Relaxed structures: amorphous Si0.5Y0.5O1.07N0.46 on 4H-SiC

The learned potential PET-MAD made the insulator by melting and quenching. DFT then relaxed each cell, the stacks only partly.

A periodic stack with two interfaces, and hydrogen caps where the channel is cut (C120H24N23O51Si141Y21), relaxed in r2SCAN:
380
Lattice="9.2284 5.328 0 -9.2284 5.328 0 0 0 44.9662" pbc="T T T"
Si -0.026 5.251 0.018
Si -1.554 2.607 0.104
Si 9.2 5.335 0.076
Si 1.547 8.013 0.088
Si -6.158 5.338 0.197
C 4.567 4.423 0.545
C -3.071 7.085 0.519
C 3.061 1.78 0.649
C -4.598 4.445 0.63
C -1.566 4.414 0.645
C 0.007 7.078 0.558
C 3.071 7.106 0.626
C 6.107 7.08 0.644
C -1.554 9.731 0.627
C 0.015 1.769 0.678
C 1.521 4.424 0.65
C 1.51 9.771 0.691
Si 0.009 1.779 2.533
Si 3.073 1.785 2.527
Si -4.596 4.439 2.514
Si -1.546 4.436 2.516
Si 1.536 4.434 2.514
Si 4.605 4.437 2.473
Si -3.074 7.098 2.46
Si 0.001 7.097 2.499
Si 3.08 7.099 2.512
Si 6.137 7.099 2.516
Si -1.546 9.757 2.507
Si 1.528 9.768 2.559
C -1.538 0.888 3.142
C 1.538 0.888 3.142
C -6.152 3.552 3.142
C -3.076 3.552 3.142
C 0 3.552 3.142
C 3.076 3.552 3.142
C 6.152 3.552 3.142
C -4.614 6.216 3.142
C -1.538 6.216 3.142
C 1.538 6.216 3.142
C 4.614 6.216 3.142
C 0 8.88 3.142
Si -1.538 0.888 5.036
Si 1.538 0.888 5.036
Si -6.152 3.552 5.036
Si -3.076 3.552 5.036
Si 0 3.552 5.036
Si 3.076 3.552 5.036
Si 6.152 3.552 5.036
Si -4.614 6.216 5.036
Si -1.538 6.216 5.036
Si 1.538 6.216 5.036
Si 4.614 6.216 5.036
Si 0 8.88 5.036
C -3.076 1.776 5.666
C 0 1.776 5.666
C 3.076 1.776 5.666
C -7.69 4.44 5.666
C -4.614 4.44 5.666
C -1.538 4.44 5.666
C 1.538 4.44 5.666
C 4.614 4.44 5.666
C 7.69 4.44 5.666
C -3.076 7.104 5.666
C 0 7.104 5.666
C 3.076 7.104 5.666
Si -3.076 1.776 7.554
Si 0 1.776 7.554
Si 3.076 1.776 7.554
Si -7.69 4.44 7.554
Si -4.614 4.44 7.554
Si -1.538 4.44 7.554
Si 1.538 4.44 7.554
Si 4.614 4.44 7.554
Si 7.69 4.44 7.554
Si -3.076 7.104 7.554
Si 0 7.104 7.554
Si 3.076 7.104 7.554
C 0 0 8.178
C -4.614 2.664 8.178
C -1.538 2.664 8.178
C 1.538 2.664 8.178
C 4.614 2.664 8.178
C -6.152 5.328 8.178
C -3.076 5.328 8.178
C 0 5.328 8.178
C 3.076 5.328 8.178
C 6.152 5.328 8.178
C -1.538 7.992 8.178
C 1.538 7.992 8.178
Si 0 0 10.071
Si -4.614 2.664 10.071
Si -1.538 2.664 10.071
Si 1.538 2.664 10.071
Si 4.614 2.664 10.071
Si -6.152 5.328 10.071
Si -3.076 5.328 10.071
Si 0 5.328 10.071
Si 3.076 5.328 10.071
Si 6.152 5.328 10.071
Si -1.538 7.992 10.071
Si 1.538 7.992 10.071
C -3.076 1.776 10.702
C 0 1.776 10.702
C 3.076 1.776 10.702
C -7.69 4.44 10.702
C -4.614 4.44 10.702
C -1.538 4.44 10.702
C 1.538 4.44 10.702
C 4.614 4.44 10.702
C 7.69 4.44 10.702
C -3.076 7.104 10.702
C 0 7.104 10.702
C 3.076 7.104 10.702
H -3.076 1.776 11.772
H 0 1.776 11.772
H 3.076 1.776 11.772
H -7.69 4.44 11.772
H -4.614 4.44 11.772
H -1.538 4.44 11.772
H 1.538 4.44 11.772
H 4.614 4.44 11.772
H 7.69 4.44 11.772
H -3.076 7.104 11.772
H 0 7.104 11.772
H 3.076 7.104 11.772
H -3.076 1.776 15.632
H 0 1.776 15.632
H 3.076 1.776 15.632
H -7.69 4.44 15.632
H -4.614 4.44 15.632
H -1.538 4.44 15.632
H 1.538 4.44 15.632
H 4.614 4.44 15.632
H 7.69 4.44 15.632
H -3.076 7.104 15.632
H 0 7.104 15.632
H 3.076 7.104 15.632
C -3.076 1.776 16.702
C 0 1.776 16.702
C 3.076 1.776 16.702
C -7.69 4.44 16.702
C -4.614 4.44 16.702
C -1.538 4.44 16.702
C 1.538 4.44 16.702
C 4.614 4.44 16.702
C 7.69 4.44 16.702
C -3.076 7.104 16.702
C 0 7.104 16.702
C 3.076 7.104 16.702
Si 0 0 17.333
Si -4.614 2.664 17.333
Si -1.538 2.664 17.333
Si 1.538 2.664 17.333
Si 4.614 2.664 17.333
Si -6.152 5.328 17.333
Si -3.076 5.328 17.333
Si 0 5.328 17.333
Si 3.076 5.328 17.333
Si 6.152 5.328 17.333
Si -1.538 7.992 17.333
Si 1.538 7.992 17.333
C 0 0 19.227
C -4.614 2.664 19.227
C -1.538 2.664 19.227
C 1.538 2.664 19.227
C 4.614 2.664 19.227
C -6.152 5.328 19.227
C -3.076 5.328 19.227
C 0 5.328 19.227
C 3.076 5.328 19.227
C 6.152 5.328 19.227
C -1.538 7.992 19.227
C 1.538 7.992 19.227
Si -3.076 1.776 19.85
Si 0 1.776 19.85
Si 3.076 1.776 19.85
Si -7.69 4.44 19.85
Si -4.614 4.44 19.85
Si -1.538 4.44 19.85
Si 1.538 4.44 19.85
Si 4.614 4.44 19.85
Si 7.69 4.44 19.85
Si -3.076 7.104 19.85
Si 0 7.104 19.85
Si 3.076 7.104 19.85
C -3.076 1.776 21.738
C 0 1.776 21.738
C 3.076 1.776 21.738
C -7.69 4.44 21.738
C -4.614 4.44 21.738
C -1.538 4.44 21.738
C 1.538 4.44 21.738
C 4.614 4.44 21.738
C 7.69 4.44 21.738
C -3.076 7.104 21.738
C 0 7.104 21.738
C 3.076 7.104 21.738
Si -1.538 0.888 22.369
Si 1.538 0.888 22.369
Si -6.152 3.552 22.369
Si -3.076 3.552 22.369
Si 0 3.552 22.369
Si 3.076 3.552 22.369
Si 6.152 3.552 22.369
Si -4.614 6.216 22.369
Si -1.538 6.216 22.369
Si 1.538 6.216 22.369
Si 4.614 6.216 22.369
Si 0 8.88 22.369
C -1.538 0.888 24.262
C 1.538 0.888 24.262
C -6.152 3.552 24.262
C -3.076 3.552 24.262
C 0 3.552 24.262
C 3.076 3.552 24.262
C 6.152 3.552 24.262
C -4.614 6.216 24.262
C -1.538 6.216 24.262
C 1.538 6.216 24.262
C 4.614 6.216 24.262
C 0 8.88 24.262
Si 4.618 4.436 24.846
Si -3.07 1.778 24.864
Si -0.001 1.771 24.913
Si 3.065 1.784 24.912
Si -7.684 4.439 24.935
Si -1.541 4.439 24.856
Si 1.546 4.433 24.88
Si -4.617 4.452 24.869
Si -3.078 7.102 24.902
Si -0.001 7.111 24.91
Si 3.078 7.114 24.878
Si -1.521 9.758 24.919
C -3.072 1.783 26.74
C -1.533 4.442 26.703
C 4.641 4.441 26.705
C -4.607 4.486 26.724
C -0.013 1.77 26.811
C 3.049 1.824 26.84
C -7.657 4.441 26.842
C 1.571 4.445 26.785
C -3.088 7.101 26.822
C 0.01 7.106 26.827
C 3.1 7.13 26.774
C -1.496 9.744 26.837
Si -4.585 2.731 27.293
Si 0.001 5.302 27.29
Si 6.199 5.334 27.3
Si 3.127 5.355 27.304
Si -1.561 2.675 27.388
Si 4.611 2.688 27.36
Si -3.057 5.303 27.374
Si 1.476 2.679 27.472
Si -9.188 5.321 27.537
Si -6.117 5.368 27.483
Si -1.547 7.956 27.519
Si 1.57 7.992 27.477
O -4.459 2.953 28.922
O 0.004 5.071 28.944
O 6.075 5.253 28.937
O -3.012 5.141 29.024
O 3.428 5.36 28.959
N -1.648 2.884 29.103
O 4.676 2.972 29.082
O -9.072 5.342 29.143
O -6.001 5.571 29.069
O -1.605 7.707 29.14
O 1.649 7.799 29.107
O 1.157 2.772 29.158
Si 4.749 4.572 29.539
Si -0.232 3.591 29.804
Si -3.146 3.534 29.907
Y 0.09 6.729 30.343
Y -7.571 5.922 30.615
Y 3.529 7.344 30.579
Y -3.464 6.865 30.701
O -3.45 2.29 30.986
O 4.762 4.834 31.082
O -3.769 4.649 31.161
O 1.953 5.949 31.2
N -0.561 3.901 31.374
O -6.445 4 31.48
O -1.406 6.907 31.899
O -5.349 6.358 31.99
Si -5.137 4.743 32.131
Y -1.611 1.719 32.159
N 0.482 0.893 32.494
Si 5.022 4.487 32.722
N -3.418 8.323 32.734
Si 2.413 5.718 32.775
O 3.367 7.137 32.861
O 5.948 5.737 33.239
N 3.436 4.491 33.274
Si -1.945 7.716 33.293
Y -0.882 4.91 33.405
O -4.93 4.356 33.678
N 1.12 5.915 33.811
N -2.086 2.969 33.896
Y 1.625 8.219 33.929
O -0.742 8.567 33.969
Si 0.969 0.988 34.089
O -2.4 6.408 34.171
Y -4.671 6.72 34.406
Y 5.036 7.429 34.415
O 2.204 1.969 34.483
O -7.889 4.872 34.789
O -0.437 1.299 35.194
Y 2.26 4.084 35.154
Si -1.302 2.775 35.374
O 4.443 3.235 35.647
O 2.931 7.535 35.61
N -0.062 3.893 35.658
Y -0.493 9.856 36.003
O 5.076 5.793 36.297
O -3.935 5.669 36.418
N -2.572 3.061 36.583
Si 5.282 4.191 36.667
O 0.604 8.043 36.806
O -2.36 9.125 36.771
Si 1.976 7.134 36.884
Si -2.802 4.697 37.113
Si 0.009 4.752 37.126
N 1.574 5.492 37.15
O -1.421 5.66 37.224
O 2.55 1.738 37.653
Y 5.083 7.367 37.951
O 0.246 0.174 38.06
O 2.893 7.673 38.145
N 4.603 3.798 38.218
Y -4.655 6.645 38.289
N -0.049 3.917 38.637
O -3.478 4.53 38.625
Si -7.524 6.025 38.628
O -6.416 4.788 38.843
Y -0.59 7.863 38.753
Y 2.254 3.782 39.026
O 6.209 5.92 39.066
Si 5.659 4.407 39.408
Y -0.819 1.762 39.524
Si 2.676 8.599 39.663
O -2.348 8.706 39.782
N 1.476 1.691 39.99
O 4.201 7.908 40.133
N 1.138 8.101 40.108
Si -0.347 4.679 40.153
O -0.942 6.241 40.207
O -4.45 6.575 40.597
O 4.719 4.339 40.765
Y -3.782 4.466 40.93
N 1.239 4.741 40.924
N -1.517 3.753 40.977
O 7.818 6.042 41.189
O -6.244 4.324 41.295
Y -6.478 6.726 41.824
Y 0.425 7.02 41.906
Y -3.143 8.047 41.862
Y 4.504 6.182 41.965
Si 1.491 4.357 42.598
Si -1.495 4.069 42.677
Si -6.197 3.727 42.803
Si 7.72 6.182 42.755
N -2.848 5.084 43.079
N -4.858 2.811 43.186
N 1.643 2.776 43.199
N -0.061 4.988 43.239
N 2.73 5.435 43.17
N 6.253 5.367 43.22
O -1.369 7.903 43.205
O -4.726 7.802 43.264
O -0.165 0.118 43.406
N -1.547 2.493 43.358
O 1.653 8.293 43.35
O -6.237 5.226 43.505
Si -3.058 5.284 44.804
Si -4.63 2.68 44.927
Si 1.534 2.662 44.911
Si 2.999 5.34 44.896
Si 6.126 5.3 44.937
Si -4.649 7.955 44.901
Si -1.518 7.975 44.868

A periodic stack with two interfaces, and hydrogen caps where the channel is cut (C120H24N23O51Si141Y21), relaxed in r2SCAN:
380
Lattice="9.2284 5.328 0 -9.2284 5.328 0 0 0 45.8914" pbc="T T T"
Si -1.551 2.689 0.003
Si 0.025 5.35 0.028
Si 6.164 5.374 -0.003
Si -0.011 0.009 0.136
Si -6.143 5.318 0.086
Si -3.072 5.325 0.065
Si -1.564 7.99 0.053
Si 1.509 8.019 0.06
C 3.089 7.11 0.492
C -3.066 1.805 0.647
C -0.017 1.793 0.608
C 3.08 1.79 0.568
C 1.533 4.415 0.584
C 4.636 4.442 0.599
C 7.685 4.438 0.643
C -1.515 4.452 0.633
C -7.696 4.447 0.708
C -4.607 4.446 0.66
C -3.083 7.104 0.653
C -0.005 7.12 0.667
Si -3.077 1.782 2.514
Si -0.005 1.786 2.513
Si 3.08 1.786 2.484
Si -4.612 4.438 2.528
Si -1.531 4.439 2.521
Si 1.54 4.429 2.484
Si 4.616 4.437 2.483
Si 7.685 4.436 2.53
Si -3.082 7.105 2.524
Si -0.001 7.106 2.54
Si 3.085 7.102 2.462
Si 1.538 9.764 2.562
C -1.538 0.888 3.142
C 1.538 0.888 3.142
C -6.152 3.552 3.142
C -3.076 3.552 3.142
C 0 3.552 3.142
C 3.076 3.552 3.142
C 6.152 3.552 3.142
C -4.614 6.216 3.142
C -1.538 6.216 3.142
C 1.538 6.216 3.142
C 4.614 6.216 3.142
C 0 8.88 3.142
Si -1.538 0.888 5.036
Si 1.538 0.888 5.036
Si -6.152 3.552 5.036
Si -3.076 3.552 5.036
Si 0 3.552 5.036
Si 3.076 3.552 5.036
Si 6.152 3.552 5.036
Si -4.614 6.216 5.036
Si -1.538 6.216 5.036
Si 1.538 6.216 5.036
Si 4.614 6.216 5.036
Si 0 8.88 5.036
C -3.076 1.776 5.666
C 0 1.776 5.666
C 3.076 1.776 5.666
C -7.69 4.44 5.666
C -4.614 4.44 5.666
C -1.538 4.44 5.666
C 1.538 4.44 5.666
C 4.614 4.44 5.666
C 7.69 4.44 5.666
C -3.076 7.104 5.666
C 0 7.104 5.666
C 3.076 7.104 5.666
Si -3.076 1.776 7.554
Si 0 1.776 7.554
Si 3.076 1.776 7.554
Si -7.69 4.44 7.554
Si -4.614 4.44 7.554
Si -1.538 4.44 7.554
Si 1.538 4.44 7.554
Si 4.614 4.44 7.554
Si 7.69 4.44 7.554
Si -3.076 7.104 7.554
Si 0 7.104 7.554
Si 3.076 7.104 7.554
C 0 0 8.178
C -4.614 2.664 8.178
C -1.538 2.664 8.178
C 1.538 2.664 8.178
C 4.614 2.664 8.178
C -6.152 5.328 8.178
C -3.076 5.328 8.178
C 0 5.328 8.178
C 3.076 5.328 8.178
C 6.152 5.328 8.178
C -1.538 7.992 8.178
C 1.538 7.992 8.178
Si 0 0 10.071
Si -4.614 2.664 10.071
Si -1.538 2.664 10.071
Si 1.538 2.664 10.071
Si 4.614 2.664 10.071
Si -6.152 5.328 10.071
Si -3.076 5.328 10.071
Si 0 5.328 10.071
Si 3.076 5.328 10.071
Si 6.152 5.328 10.071
Si -1.538 7.992 10.071
Si 1.538 7.992 10.071
C -3.076 1.776 10.702
C 0 1.776 10.702
C 3.076 1.776 10.702
C -7.69 4.44 10.702
C -4.614 4.44 10.702
C -1.538 4.44 10.702
C 1.538 4.44 10.702
C 4.614 4.44 10.702
C 7.69 4.44 10.702
C -3.076 7.104 10.702
C 0 7.104 10.702
C 3.076 7.104 10.702
H -3.076 1.776 11.772
H 0 1.776 11.772
H 3.076 1.776 11.772
H -7.69 4.44 11.772
H -4.614 4.44 11.772
H -1.538 4.44 11.772
H 1.538 4.44 11.772
H 4.614 4.44 11.772
H 7.69 4.44 11.772
H -3.076 7.104 11.772
H 0 7.104 11.772
H 3.076 7.104 11.772
H -3.076 1.776 15.632
H 0 1.776 15.632
H 3.076 1.776 15.632
H -7.69 4.44 15.632
H -4.614 4.44 15.632
H -1.538 4.44 15.632
H 1.538 4.44 15.632
H 4.614 4.44 15.632
H 7.69 4.44 15.632
H -3.076 7.104 15.632
H 0 7.104 15.632
H 3.076 7.104 15.632
C -3.076 1.776 16.702
C 0 1.776 16.702
C 3.076 1.776 16.702
C -7.69 4.44 16.702
C -4.614 4.44 16.702
C -1.538 4.44 16.702
C 1.538 4.44 16.702
C 4.614 4.44 16.702
C 7.69 4.44 16.702
C -3.076 7.104 16.702
C 0 7.104 16.702
C 3.076 7.104 16.702
Si 0 0 17.333
Si -4.614 2.664 17.333
Si -1.538 2.664 17.333
Si 1.538 2.664 17.333
Si 4.614 2.664 17.333
Si -6.152 5.328 17.333
Si -3.076 5.328 17.333
Si 0 5.328 17.333
Si 3.076 5.328 17.333
Si 6.152 5.328 17.333
Si -1.538 7.992 17.333
Si 1.538 7.992 17.333
C 0 0 19.227
C -4.614 2.664 19.227
C -1.538 2.664 19.227
C 1.538 2.664 19.227
C 4.614 2.664 19.227
C -6.152 5.328 19.227
C -3.076 5.328 19.227
C 0 5.328 19.227
C 3.076 5.328 19.227
C 6.152 5.328 19.227
C -1.538 7.992 19.227
C 1.538 7.992 19.227
Si -3.076 1.776 19.85
Si 0 1.776 19.85
Si 3.076 1.776 19.85
Si -7.69 4.44 19.85
Si -4.614 4.44 19.85
Si -1.538 4.44 19.85
Si 1.538 4.44 19.85
Si 4.614 4.44 19.85
Si 7.69 4.44 19.85
Si -3.076 7.104 19.85
Si 0 7.104 19.85
Si 3.076 7.104 19.85
C -3.076 1.776 21.738
C 0 1.776 21.738
C 3.076 1.776 21.738
C -7.69 4.44 21.738
C -4.614 4.44 21.738
C -1.538 4.44 21.738
C 1.538 4.44 21.738
C 4.614 4.44 21.738
C 7.69 4.44 21.738
C -3.076 7.104 21.738
C 0 7.104 21.738
C 3.076 7.104 21.738
Si -1.538 0.888 22.369
Si 1.538 0.888 22.369
Si -6.152 3.552 22.369
Si -3.076 3.552 22.369
Si 0 3.552 22.369
Si 3.076 3.552 22.369
Si 6.152 3.552 22.369
Si -4.614 6.216 22.369
Si -1.538 6.216 22.369
Si 1.538 6.216 22.369
Si 4.614 6.216 22.369
Si 0 8.88 22.369
C -1.538 0.888 24.262
C 1.538 0.888 24.262
C -6.152 3.552 24.262
C -3.076 3.552 24.262
C 0 3.552 24.262
C 3.076 3.552 24.262
C 6.152 3.552 24.262
C -4.614 6.216 24.262
C -1.538 6.216 24.262
C 1.538 6.216 24.262
C 4.614 6.216 24.262
C 0 8.88 24.262
Si -3.066 1.776 24.93
Si -0.001 1.768 24.915
Si -7.689 4.441 24.87
Si -4.623 4.43 24.877
Si -1.547 4.427 24.899
Si 1.541 4.439 24.867
Si 4.612 4.448 24.888
Si -6.157 7.096 24.895
Si -3.074 7.099 24.866
Si -0.004 7.105 24.892
Si 3.081 7.108 24.893
Si -1.534 9.769 24.898
C -4.64 4.415 26.734
C 1.537 4.439 26.728
C -3.084 7.086 26.738
C 1.529 9.761 26.729
C 0.018 1.746 26.824
C -1.562 4.42 26.803
C 4.604 4.45 26.771
C -6.161 7.08 26.832
C -0.014 7.1 26.817
C 3.081 7.113 26.766
C -1.525 9.757 26.793
C -3.046 1.773 26.857
Si 4.61 2.663 27.3
Si -0.012 5.306 27.306
Si 1.545 2.684 27.393
Si -6.181 5.261 27.412
Si -3.13 5.308 27.356
Si 6.167 5.323 27.442
Si 3.051 5.352 27.401
Si -1.572 7.98 27.395
Si 1.551 8.012 27.375
Si 0.03 10.605 27.428
Si 4.623 7.981 27.459
Si -1.492 2.648 27.551
O 0.046 5.154 28.967
O -3.421 5.284 28.976
O 2.967 5.479 29.018
O -4.489 8.048 28.973
O -1.846 8.028 29.05
O 1.5 8.168 28.994
O 1.525 2.906 29.053
O 0.181 10.435 29.11
N -4.552 2.754 29.178
N -6.196 5.044 29.163
N 6.183 5.157 29.166
N -1.164 2.686 29.267
Si 6.078 3.532 29.592
Si 0.16 3.643 29.706
Si -4.606 4.341 29.698
Si -7.716 4.497 30.12
Y 4.504 6.249 30.445
Y 1.265 6.428 30.468
Y -5.543 6.78 30.702
Y -1.002 0.981 30.789
O 5.557 3.435 31.147
O 0.428 4.101 31.24
O -4.606 4.898 31.195
N -7.793 5.999 31.154
N 1.237 8.623 31.388
O -0.651 6.752 31.63
O 2.823 5.622 31.783
O -1.339 9.437 31.876
N 6.14 6.038 31.981
Si -0.205 8.246 32.169
Si 6.296 4.394 32.34
O -2.298 3.188 32.577
Si 1.729 1.01 32.803
Y -1.321 5.013 32.891
N -5.87 7.02 32.949
Y 2.187 3.936 33.037
Si -2.805 1.818 33.297
O 0.812 2.249 33.341
O -3.076 6.264 33.576
O 5.766 3.874 33.714
O -7.897 5.164 33.829
O -0.191 8.017 33.797
Si -4.677 6.353 34.044
O -1.595 1.149 34.08
O -5.152 4.75 34.273
O 0.531 4.96 34.311
N 5.048 7.494 34.314
Y 1.9 8.575 34.518
Y -2.206 7.927 34.957
Si -4.326 3.674 35.203
O 2.619 6.197 35.165
Y 0.033 0.879 35.379
O 2.437 3.682 35.468
Si 1.498 5.04 35.623
Si 4.167 6.713 35.642
N -4.59 7.117 35.596
O 7.625 4.526 35.929
O -3.148 4.301 36.087
O 0.987 9.368 36.245
Si 3.227 2.44 36.341
N 3.753 8.286 36.302
O 2.068 1.291 36.485
N 5.042 5.7 36.624
Si 6.701 5.535 36.841
N -1.388 6.927 36.861
O -1.702 1.595 36.972
O 0.838 5.262 37.062
Y -6.631 4.713 37.644
Y -3.419 6.164 37.643
O 3.661 2.977 37.784
Y -0.551 8.874 37.76
Si -0.413 6.013 37.92
Y -3.613 2.755 37.971
O 6.837 4.716 38.287
N -4.612 4.606 38.746
O -1.301 4.939 38.791
Y 4.781 4.457 38.858
O 0.23 7.074 39.02
O 0.993 9.827 39.005
N 4.437 6.655 39.292
O -3.372 7.509 39.43
Si 3.249 6.79 40.383
Y 0.614 8.887 40.848
Y -4.85 4.491 40.913
Si -4.051 7.508 40.877
Y -0.824 4.882 41.01
O 4.844 3.762 41.194
O -5.346 6.639 41.202
N 2.806 8.184 41.18
O 2.779 5.537 41.291
O 0.546 3.328 41.623
O 8.143 5.005 41.669
N -2.714 3.874 41.805
O -0.064 6.93 42.009
O -2.878 7.085 42.004
O -7.756 5.114 42.215
Y -0.225 1.596 42.633
Y 2.751 3.554 42.586
Y 6.501 4.22 42.702
Y 3.176 7.03 43.2
Si -2.981 3.685 43.456
Si -0.108 7.123 43.601
Si -7.732 4.581 43.708
Si -3.108 6.885 43.65
O 1.429 2.497 44.15
N -4.347 2.844 44.094
N 3.083 5.089 44.097
N -4.375 7.911 44.078
N 1.251 8.184 44.128
O -1.625 2.849 44.205
N -3.022 5.29 44.214
N -1.605 7.792 44.165
O 6.36 5.504 44.296
O 0.067 5.641 44.279
O -6.34 5.078 44.357
O -9.072 5.308 44.365
Si 1.525 2.638 45.781
Si -4.548 2.709 45.803
Si 4.639 2.679 45.787
Si 3.091 5.249 45.764
